Relaxed surfaces of WB (Cmcm)

Miller indices refer to the conventional cell with roughly a = 3.2 Å, b = 8.5 Å, c = 3.1 Å. A slab's termination, or an adsorbate's site, needn't be the most stable one. Unless it was free, the lattice is the bulk crystal's, which may come from another functional.

A (111) slab with C added as an adsorbate (24 B, 1 C and 24 W atoms), relaxed in r2SCAN with the first 24 atoms held:
49
Lattice="-5.554 4.3701 0 -7.7205 -4.3701 0 0 0 21.9676" pbc="T T F"
B -9.31 -0.145 6.141
B -4.885 -0.145 6.141
B -0.46 -0.145 6.141
B -10.365 -1.557 6.367
B -5.94 -1.557 6.367
B -7.069 2.814 6.367
W -11.524 0.435 6.47
W -7.099 0.435 6.47
W -2.674 0.435 6.47
W -8.179 -2.174 6.767
W -9.308 2.196 6.767
W -4.883 2.196 6.767
B -11.515 -0.753 8.308
B -7.09 -0.753 8.308
B -2.665 -0.753 8.308
W -9.315 -0.091 8.499
W -4.891 -0.091 8.499
W -0.466 -0.091 8.499
W -5.946 -2.737 8.867
W -7.075 1.633 8.867
W -2.65 1.633 8.867
B -8.164 -2.058 9.008
B -3.739 -2.058 9.008
B -4.868 2.312 9.008
B -9.249 -1.307 10.447
B -4.831 -1.335 10.431
B -5.975 3.064 10.438
W -11.471 -0.627 10.578
W -7.018 -0.618 10.614
W -2.649 -0.622 10.618
W -8.126 -3.253 10.965
W -9.209 1.064 10.964
W -4.834 1.117 10.986
B -5.912 -2.664 11.117
B -7.046 1.783 11.217
B -2.638 1.779 11.212
W -5.958 3.286 12.649
W -4.788 -1.366 12.683
W -9.174 -1.168 12.692
B -3.677 2.648 12.762
B -8.112 2.457 12.867
W -11.432 0.602 12.993
B -7.076 -1.837 13.149
W -6.838 0.543 13.084
W -2.725 0.577 13.071
B -9.145 1.057 13.319
B -8.143 -3.214 13.351
B -4.817 1.643 13.552
C -4.726 0.218 13.936

A (111) slab with O added as an adsorbate (24 B, 1 O and 24 W atoms), relaxed in r2SCAN with the first 24 atoms held:
49
Lattice="-5.554 4.3701 0 -7.7205 -4.3701 0 0 0 21.9676" pbc="T T F"
B -9.31 -0.145 6.141
B -4.885 -0.145 6.141
B -0.46 -0.145 6.141
B -10.365 -1.557 6.367
B -5.94 -1.557 6.367
B -7.069 2.814 6.367
W -11.524 0.435 6.47
W -7.099 0.435 6.47
W -2.674 0.435 6.47
W -8.179 -2.174 6.767
W -9.308 2.196 6.767
W -4.883 2.196 6.767
B -11.515 -0.753 8.308
B -7.09 -0.753 8.308
B -2.665 -0.753 8.308
W -9.315 -0.091 8.499
W -4.891 -0.091 8.499
W -0.466 -0.091 8.499
W -5.946 -2.737 8.867
W -7.075 1.633 8.867
W -2.65 1.633 8.867
B -8.164 -2.058 9.008
B -3.739 -2.058 9.008
B -4.868 2.312 9.008
B -9.258 -1.31 10.448
B -4.835 -1.318 10.442
B -5.955 3.064 10.447
W -11.466 -0.628 10.585
W -7.042 -0.625 10.616
W -2.637 -0.624 10.592
W -8.099 -3.286 10.963
W -9.234 1.095 11.012
W -4.818 1.103 10.964
B -2.615 1.746 11.141
B -5.91 -2.612 11.184
B -7.053 1.789 11.2
W -9.252 -1.221 12.675
W -4.828 -1.189 12.694
B -8.103 2.537 12.74
W -5.882 3.203 12.691
B -7.1 -1.809 13.009
W -7.001 0.544 13.016
W -11.473 0.557 13.015
W -2.6 0.589 12.986
B -3.745 2.57 13.214
B -8.116 -3.228 13.322
B -4.804 1.159 13.344
B -9.127 1.117 13.497
O -10.158 1.673 14.271

A (111) slab with O added as an adsorbate (24 B, 1 O and 24 W atoms), relaxed in r2SCAN with the first 24 atoms held:
49
Lattice="-5.554 4.3701 0 -7.7205 -4.3701 0 0 0 21.9676" pbc="T T F"
B -9.31 -0.145 6.141
B -4.885 -0.145 6.141
B -0.46 -0.145 6.141
B -10.365 -1.557 6.367
B -5.94 -1.557 6.367
B -7.069 2.814 6.367
W -11.524 0.435 6.47
W -7.099 0.435 6.47
W -2.674 0.435 6.47
W -8.179 -2.174 6.767
W -9.308 2.196 6.767
W -4.883 2.196 6.767
B -11.515 -0.753 8.308
B -7.09 -0.753 8.308
B -2.665 -0.753 8.308
W -9.315 -0.091 8.499
W -4.891 -0.091 8.499
W -0.466 -0.091 8.499
W -5.946 -2.737 8.867
W -7.075 1.633 8.867
W -2.65 1.633 8.867
B -8.164 -2.058 9.008
B -3.739 -2.058 9.008
B -4.868 2.312 9.008
B -9.26 -1.307 10.442
B -5.964 3.059 10.448
B -4.839 -1.33 10.458
W -7.052 -0.651 10.607
W -11.482 -0.617 10.597
W -2.631 -0.636 10.591
W -8.111 -3.281 10.965
W -9.262 1.085 10.975
W -4.808 1.086 10.962
B -7.03 1.735 11.142
B -5.923 -2.651 11.231
B -2.629 1.787 11.177
W -9.229 -1.182 12.669
W -4.777 -1.217 12.69
W -5.964 3.162 12.683
B -7.009 -1.921 12.843
B -3.755 2.513 12.89
W -2.597 0.531 12.988
W -7.022 0.579 12.98
B -8.167 2.559 13.215
B -8.152 -3.225 13.285
B -9.188 1.146 13.308
B -4.809 1.12 13.31
W -11.444 0.491 13.544
O -11.472 0.347 15.234

A (111) slab (24 B and 24 W atoms), relaxed in r2SCAN with the first 24 atoms held:
48
Lattice="-5.554 4.3701 0 -7.7205 -4.3701 0 0 0 21.9676" pbc="T T F"
B -9.31 -0.145 6.141
B -4.885 -0.145 6.141
B -0.46 -0.145 6.141
B -10.365 -1.557 6.367
B -5.94 -1.557 6.367
B -7.069 2.814 6.367
W -11.524 0.435 6.47
W -7.099 0.435 6.47
W -2.674 0.435 6.47
W -8.179 -2.174 6.767
W -9.308 2.196 6.767
W -4.883 2.196 6.767
B -11.515 -0.753 8.308
B -7.09 -0.753 8.308
B -2.665 -0.753 8.308
W -9.315 -0.091 8.499
W -4.891 -0.091 8.499
W -0.466 -0.091 8.499
W -5.946 -2.737 8.867
W -7.075 1.633 8.867
W -2.65 1.633 8.867
B -8.164 -2.058 9.008
B -3.739 -2.058 9.008
B -4.868 2.312 9.008
B -9.262 -1.301 10.459
B -4.837 -1.302 10.458
B -5.966 3.067 10.458
W -11.479 -0.621 10.604
W -7.054 -0.621 10.604
W -2.63 -0.621 10.603
W -8.112 -3.269 10.967
W -9.239 1.101 10.967
W -4.814 1.1 10.967
B -5.912 -2.607 11.159
B -7.04 1.763 11.158
B -2.616 1.763 11.159
W -9.25 -1.189 12.699
W -4.827 -1.19 12.697
W -5.956 3.181 12.697
W -11.457 0.572 12.997
W -7.031 0.573 12.996
W -2.608 0.573 12.997
B -7.065 -1.809 13.093
B -8.195 2.561 13.092
B -3.77 2.561 13.09
B -8.118 -3.22 13.327
B -9.246 1.15 13.327
B -4.822 1.15 13.327
